Relaxed crystal structures

SnNb2O6 (C2/c), relaxed in HSEsol:
{"group": "C2/c", "cell": {"a": 16.998, "b": 4.839, "c": 5.524, "beta": 91.32}, "sites": [["Sn", "4e", 0, 0.2307, 0.25], ["Nb", "8f", 0.1698, 0.2407, 0.6727], ["O", "8f", 0.0731, 0.0788, 0.592], ["O", "8f", 0.1431, 0.4622, 0.9249], ["O", "8f", 0.2194, 0.0603, 0.3523]]}

LaNbO3(TeO3) (P-1), relaxed in r2SCAN:
{"group": "P-1", "cell": {"a": 6.81, "b": 7.438, "c": 10.794, "alpha": 79.72, "beta": 76.99, "gamma": 89.75}, "sites": [["La", "2i", 0.1713, 0.2158, 0.1546], ["La", "2i", 0.2608, 0.3601, 0.495], ["Nb", "2i", 0.315, 0.0445, 0.8027], ["Nb", "2i", 0.3261, 0.5402, 0.8003], ["Te", "2i", 0.1696, 0.7012, 0.2003], ["Te", "2i", 0.236, 0.87, 0.4977], ["O", "2i", 0.0004, 0.101, 0.7874], ["O", "2i", 0.0072, 0.4804, 0.8195], ["O", "2i", 0.0319, 0.1787, 0.4043], ["O", "2i", 0.1058, 0.6269, 0.3837], ["O", "2i", 0.2131, 0.7848, 0.8179], ["O", "2i", 0.2493, 0.0663, 0.969], ["O", "2i", 0.3177, 0.4459, 0.9643], ["O", "2i", 0.3185, 0.0419, 0.5895], ["O", "2i", 0.3486, 0.6509, 0.5731], ["O", "2i", 0.3564, 0.3149, 0.7193], ["O", "2i", 0.3956, 0.3897, 0.2583], ["O", "2i", 0.4156, 1.0019, 0.2193]]}

RbNb3O6(TeO3)2 (Pbcm), relaxed in r2SCAN:
{"group": "Pbcm", "cell": {"a": 4.029, "b": 14.983, "c": 17.573}, "sites": [["Rb", "4d", 0.2207, 0.0752, 0.25], ["Nb", "4d", 0.2416, 0.7936, 0.25], ["Nb", "8e", 0.2358, 0.6506, 0.0696], ["Te", "8e", 0.3816, 0.0872, 0.5968], ["O", "4c", 0.7029, 0.25, 0], ["O", "4d", 0.2067, 0.2997, 0.25], ["O", "8e", 0.21, 0.1466, 0.068], ["O", "8e", 0.2867, 0.5677, 0.5234], ["O", "8e", 0.2945, 0.7077, 0.1679], ["O", "8e", 0.2978, 0.6046, 0.6736], ["O", "8e", 0.2993, 0.5306, 0.1274]]}

TiNbSbO6 (P1), relaxed in r2SCAN:
{"group": "P1", "cell": {"a": 5.25, "b": 6.963, "c": 7.543, "alpha": 67.89, "beta": 70.05, "gamma": 81.49}, "sites": [["Sb", "1a", 0, 0, 0], ["Sb", "1a", 0.4987, 1.0246, 0.5063], ["Ti", "1a", 0.0411, 0.3658, 0.2478], ["Ti", "1a", 0.5538, 0.3731, 0.7317], ["Nb", "1a", 0.4661, 0.6108, 0.2905], ["Nb", "1a", 0.9623, 0.594, 0.8098], ["O", "1a", 0.0183, 0.8579, 0.8051], ["O", "1a", 0.1879, 0.657, 0.1792], ["O", "1a", 0.2325, 0.3857, 0.9585], ["O", "1a", 0.2712, 0.5832, 0.5754], ["O", "1a", 0.3293, 0.2963, 0.3602], ["O", "1a", 0.4484, 0.1287, 0.7291], ["O", "1a", 0.6163, 0.8739, 0.1688], ["O", "1a", 0.677, 0.6514, 0.7109], ["O", "1a", 0.7447, 0.4493, 0.4475], ["O", "1a", 0.7655, 0.5135, 0.0979], ["O", "1a", 0.8306, 0.2757, 0.8437], ["O", "1a", 0.8839, 0.113, 0.3529]]}
